Relaxed structures: I4/mmm CaO2(001) on P42/mnm SnO2(110)

2 cells of CaO2(001) on 1 of SnO2(110), with [100] along [001]; the film is strained by +2.7% and −2.1% in the plane and −0.1% along its normal. The learned potential PET-MAD placed the film on the substrate, for up to three pairs of terminations. DFT then relaxed up to 6 Å on each side of the interface, with the rest of the substrate held and the rest of the film rigid, and the same atoms of each slab alone.

The interface (12 Ca, 48 O and 12 Sn atoms), relaxed in r2SCAN+rVV10:
72
Lattice="3.2048 0 0 0 6.7203 0 0 0 53.76" pbc="T T F"
O 3.204 0 7.129
O 1.602 2.111 8.302
O 1.602 4.6 8.3
Sn 1.602 6.716 8.294
Sn 3.204 3.356 8.565
O 0.001 6.716 9.742
O 3.204 3.359 10.558
O 1.603 1.313 11.835
O 1.602 5.403 11.836
Sn 0 6.718 11.788
Sn 1.602 3.358 11.878
O 0 3.36 13.134
O 0 0 13.882
Sn 1.602 0 15.188
O 1.602 2.054 15.188
Sn 0 3.36 15.188
O 1.602 4.666 15.188
O 0 0 16.495
O 0 3.36 17.243
Sn 0 0 18.549
O 1.602 1.306 18.549
Sn 1.602 3.36 18.549
O 1.602 5.414 18.549
O 0 3.36 19.855
O 0 0 20.603
O 1.602 2.045 21.909
Sn 0 3.36 21.936
O 1.602 4.674 21.903
Sn 1.602 6.719 21.87
O 0 6.715 23.192
O 0 3.366 23.982
Sn 0 6.72 25.19
O 1.603 1.259 25.374
Sn 1.603 3.359 25.39
O 1.603 5.46 25.397
O 0 3.345 26.579
O 1.599 1.518 28.357
O 1.606 5.106 28.378
Ca 0.001 3.31 28.924
Ca 3.204 6.668 29.34
O 1.606 1.672 29.847
O 1.597 4.938 29.865
O 3.198 3.31 31.706
O 3.192 6.678 31.713
Ca 1.599 1.65 32.437
Ca 1.601 4.97 32.43
O 0.004 3.306 33.199
O 0.004 6.667 33.199
O 1.607 1.626 35.008
O 1.607 4.987 35.008
Ca 0.005 3.307 35.76
Ca 0.005 6.667 35.76
O 1.607 1.626 36.511
O 1.607 4.987 36.511
O 0.004 3.307 38.321
O 0.004 6.667 38.321
Ca 1.607 1.626 39.072
Ca 1.607 4.987 39.072
O 0.004 3.306 39.824
O 0.004 6.667 39.824
O 1.607 1.626 41.633
O 1.607 4.987 41.633
Ca 3.199 3.307 42.368
Ca 3.199 6.667 42.368
O 1.59 1.63 43.129
O 1.59 4.99 43.129
O 0.004 3.301 44.969
O 0.004 6.661 44.969
Ca 1.604 1.619 45.655
Ca 1.604 4.98 45.655
O 0.001 3.298 46.478
O 0.001 6.658 46.478

The strained slab of I4/mmm CaO2(001) alone (12 Ca and 24 O atoms), relaxed in r2SCAN+rVV10:
36
Lattice="3.2048 0 0 0 6.7203 0 0 0 32" pbc="T T F"
O 1.675 1.734 6.973
O 1.566 5.095 6.97
Ca 0.01 0.041 7.779
Ca 0.016 3.403 7.779
O 1.565 1.72 8.472
O 1.66 5.08 8.472
O 0.021 0.117 10.293
O 0.007 3.478 10.293
Ca 1.622 1.745 11.017
Ca 1.612 5.104 11.021
O 0.015 0.013 11.78
O 0.015 3.373 11.78
O 1.618 1.693 13.589
O 1.618 5.053 13.589
Ca 0.015 0.013 14.341
Ca 0.015 3.373 14.341
O 1.618 1.693 15.092
O 1.618 5.053 15.092
O 0.015 0.013 16.902
O 0.015 3.373 16.902
Ca 1.618 1.693 17.653
Ca 1.618 5.053 17.653
O 0.015 0.013 18.405
O 0.015 3.373 18.405
O 1.618 1.693 20.214
O 1.618 5.053 20.214
Ca 0.004 0.013 20.949
Ca 0.004 3.373 20.949
O 1.601 1.696 21.71
O 1.601 5.056 21.71
O 0.015 0.007 23.551
O 0.015 3.368 23.551
Ca 1.615 1.686 24.236
Ca 1.615 5.046 24.236
O 0.011 0.004 25.059
O 0.011 3.364 25.059
